Relaxed surfaces of Li4Ni3O3F4 (I4/mmm)

Miller indices refer to the conventional cell with roughly a = 2.9 Å, c = 29.1 Å. A slab's termination, or an adsorbate's site, needn't be the most stable one. Unless it was free, the lattice is the bulk crystal's, which may come from another functional.

A (001) slab (8 F, 8 Li, 6 Ni and 6 O atoms), relaxed in r2SCAN+U with the first 12 atoms held:
28
Lattice="2.9149 0 0 0 5.8237 0 0 0 26.3962" pbc="T T F"
F 0 2.904 10.931
F 0 5.816 10.931
Li 1.457 1.449 10.994
Li 1.457 4.361 10.994
O 1.457 1.449 13.036
O 1.457 4.361 13.036
Ni 0 2.905 13.063
Ni 0 5.817 13.063
Ni 1.457 1.442 15.149
O 0 2.898 15.149
Ni 1.457 4.354 15.149
O 0 5.81 15.149
F 0 0 7.009
F 0 2.912 7.009
Li 1.457 1.456 7.073
Li 1.457 4.367 7.073
F 1.457 1.452 8.995
Li 0 2.908 8.97
F 1.457 4.364 8.995
Li 0 5.82 8.97
Ni 0 2.89 17.239
Ni 0 5.802 17.239
O 1.457 1.434 17.255
O 1.457 4.346 17.255
Li 1.457 1.435 19.238
Li 1.457 4.347 19.238
F 0 2.891 19.374
F 0 5.803 19.374

A (001) slab (8 F, 8 Li, 6 Ni and 6 O atoms), relaxed in r2SCAN+U:
28
Lattice="2.9149 0 0 0 5.8237 0 0 0 26.3952" pbc="T T F"
F 1.457 1.448 7.022
F 1.457 4.36 7.022
Li 0 2.905 7.068
Li 0 5.817 7.068
Li 1.457 1.449 9.029
F 0 2.904 8.981
Li 1.457 4.36 9.029
F 0 5.816 8.981
O 1.457 1.449 11.083
Ni 0 2.905 11.113
O 1.457 4.361 11.083
Ni 0 5.817 11.113
Ni 1.457 1.442 13.198
O 0 2.898 13.198
Ni 1.457 4.354 13.198
O 0 5.81 13.198
O 1.457 1.434 15.312
Ni 0 2.89 15.283
O 1.457 4.346 15.312
Ni 0 5.802 15.283
Li 1.457 1.435 17.366
F 0 2.891 17.414
Li 1.457 4.347 17.366
F 0 5.803 17.414
Li 0 2.891 19.327
Li 0 5.803 19.327
F 1.457 1.435 19.373
F 1.457 4.347 19.373
